Relaxed surfaces of ZnPt2Li (Fm-3m)

Miller indices refer to the conventional cell with roughly a = 6.0 Å. A slab's termination, or an adsorbate's site, needn't be the most stable one. Unless it was free, the lattice is the bulk crystal's, which may come from another functional.

A (110) slab (7 Li, 14 Pt and 7 Zn atoms), relaxed in r2SCAN:
28
Lattice="4.2264 0 0 0 5.977 0 0 0 26.8991" pbc="T T F"
Li 0 2.989 6.716
Zn 0 0 6.996
Pt 2.113 1.426 7.264
Pt 2.113 4.551 7.264
Pt 0 1.517 9.19
Pt 0 4.46 9.19
Li 2.113 0 9.302
Zn 2.113 2.989 9.263
Zn 0 0 11.293
Li 0 2.989 11.318
Pt 2.113 1.494 11.36
Pt 2.113 4.483 11.36
Li 2.113 0 13.45
Pt 0 1.483 13.45
Zn 2.113 2.989 13.45
Pt 0 4.494 13.45
Pt 2.113 1.494 15.539
Pt 2.113 4.483 15.539
Zn 0 0 15.606
Li 0 2.989 15.581
Li 2.113 0 17.597
Zn 2.113 2.989 17.636
Pt 0 1.517 17.71
Pt 0 4.46 17.71
Pt 2.113 1.426 19.635
Pt 2.113 4.551 19.635
Zn 0 0 19.903
Li 0 2.989 20.184

A (331) slab (16 Li, 32 Pt and 16 Zn atoms), relaxed in r2SCAN:
64
Lattice="8.4528 0 0 2.1132 9.2112 0 0 0 25.1898" pbc="T T F"
Li 4.234 2.888 6.992
Pt 2.126 1.258 7.716
Pt 6.332 1.263 7.718
Zn 2.116 9.104 7.729
Zn 6.341 9.101 7.74
Li 2.11 6.17 8.017
Li 6.345 6.171 8.033
Pt 4.228 7.72 8.286
Pt 8.455 7.734 8.303
Pt 4.227 4.872 8.915
Zn 2.113 3.453 9
Zn 6.341 3.455 9.013
Pt 8.453 4.881 8.958
Pt 8.454 2.034 9.416
Pt 4.227 2.011 9.479
Li 2.11 0.477 9.947
Li 6.345 0.488 9.95
Pt 2.118 8.186 10.19
Pt 6.338 8.191 10.202
Zn 4.23 6.773 10.609
Zn 8.452 6.775 10.621
Pt 2.119 5.312 10.875
Pt 6.337 5.309 10.896
Li 4.228 3.866 11.25
Li 8.455 3.856 11.246
Pt 2.122 2.463 11.536
Pt 6.333 2.466 11.554
Zn 8.454 0.993 11.828
Zn 4.227 0.974 11.873
Pt 4.22 8.754 12.246
Pt 8.459 8.758 12.238
Li 2.112 7.267 12.588
Li 6.341 7.277 12.601
Pt 4.233 5.79 12.944
Pt 8.446 5.786 12.951
Zn 2.113 4.358 13.317
Zn 6.338 4.34 13.362
Pt 8.459 2.867 13.636
Pt 4.217 2.87 13.653
Li 2.112 1.467 13.94
Li 6.337 1.477 13.944
Pt 4.22 0.021 14.315
Pt 8.455 0.023 14.294
Zn 4.222 7.771 14.581
Zn 8.454 7.769 14.568
Pt 2.115 6.353 14.987
Pt 6.335 6.358 14.999
Li 8.448 4.845 15.24
Li 4.23 4.855 15.243
Pt 2.112 3.322 15.711
Pt 6.338 3.298 15.773
Pt 6.339 0.451 16.231
Zn 4.227 1.88 16.19
Zn 8.451 1.878 16.177
Pt 2.112 0.461 16.275
Pt 4.225 6.824 16.904
Pt 8.451 6.81 16.887
Li 2.108 8.373 17.156
Li 6.342 8.374 17.173
Zn 2.112 5.443 17.45
Pt 4.213 4.075 17.474
Pt 8.461 4.07 17.471
Zn 6.337 5.44 17.461
Li 2.105 2.445 18.198

A (111) slab (10 Li, 20 Pt and 10 Zn atoms), relaxed in r2SCAN:
40
Lattice="4.2264 0 0 0 7.3203 0 0 0 31.4741" pbc="T T F"
Li 0 2.419 7.033
Pt 2.113 1.22 8.221
Pt 0 4.863 8.209
Zn 2.113 3.659 8.733
Zn 0 7.305 8.719
Pt 0 2.434 9.702
Pt 2.113 6.095 9.661
Li 2.113 1.213 10.638
Li 0 4.875 10.621
Pt 2.113 3.649 11.423
Pt 0 7.319 11.407
Zn 0 2.434 12.282
Zn 2.113 6.094 12.252
Pt 2.113 1.211 13.163
Pt 0 4.879 13.154
Li 2.113 3.657 14.012
Li 0 7.316 14
Pt 0 2.438 14.874
Pt 2.113 6.098 14.862
Zn 2.113 1.22 15.737
Zn 0 4.88 15.737
Pt 0 0.002 16.6
Pt 2.113 3.662 16.612
Li 0 2.444 17.474
Li 2.113 6.103 17.462
Pt 2.113 1.229 18.311
Pt 0 4.881 18.32
Zn 0 0.007 19.192
Zn 2.113 3.666 19.222
Pt 0 2.441 20.067
Pt 2.113 6.111 20.051
Li 2.113 1.227 20.836
Li 0 4.886 20.854
Pt 0 0.006 21.772
Pt 2.113 3.665 21.813
Zn 2.113 6.102 22.741
Zn 0 2.455 22.755
Pt 2.113 1.22 23.253
Pt 0 4.898 23.265
Li 0 0.021 24.441

A (210) slab (16 Li, 32 Pt and 16 Zn atoms), relaxed in r2SCAN:
64
Lattice="5.977 0 0 0 13.365 0 0 0 24.912" pbc="T T F"
Li 2.989 0.097 6.878
Zn 0 13.331 7.217
Li 2.989 9.298 7.828
Pt 1.525 11.51 7.933
Pt 4.452 11.51 7.933
Pt 1.569 4.967 8.037
Pt 4.408 4.967 8.037
Li 0 2.882 8.143
Zn 0 9.462 8.241
Zn 2.989 2.884 8.374
Pt 1.536 0.881 8.986
Pt 4.441 0.881 8.986
Pt 1.471 7.507 8.969
Pt 4.506 7.507 8.969
Li 0 12.152 9.839
Zn 0 5.526 9.926
Zn 2.989 12.194 9.87
Li 2.989 5.495 9.963
Pt 1.529 10.029 10.315
Pt 4.448 10.029 10.315
Pt 1.477 3.409 10.462
Pt 4.5 3.409 10.462
Zn 0 1.343 11.02
Li 0 8.016 10.974
Zn 2.989 7.969 10.971
Li 2.989 1.375 11.053
Pt 1.489 12.722 11.863
Pt 4.488 12.722 11.863
Pt 1.494 6.029 11.95
Pt 4.483 6.029 11.95
Zn 0 10.679 12.362
Li 2.989 10.687 12.38
Li 0 4.014 12.532
Zn 2.989 4.022 12.55
Pt 1.5 1.979 13.049
Pt 4.477 1.979 13.049
Pt 1.494 8.672 12.962
Pt 4.483 8.672 12.962
Zn 0 6.732 13.941
Li 2.989 6.685 13.938
Li 0 13.326 13.859
Zn 2.989 13.359 13.892
Pt 1.512 11.292 14.45
Pt 4.465 11.292 14.45
Pt 1.46 4.672 14.597
Pt 4.517 4.672 14.597
Li 0 9.206 14.949
Zn 0 2.507 15.042
Zn 2.989 9.175 14.986
Li 2.989 2.549 15.073
Pt 1.452 0.455 15.926
Pt 4.525 0.455 15.926
Pt 1.518 7.194 15.943
Pt 4.459 7.194 15.943
Zn 0 11.817 16.538
Zn 2.989 5.24 16.671
Li 2.989 11.82 16.769
Pt 1.419 9.735 16.875
Pt 4.558 9.735 16.875
Pt 1.464 3.192 16.979
Pt 4.513 3.192 16.979
Li 0 5.403 17.084
Zn 2.989 1.371 17.695
Li 0 1.24 18.034
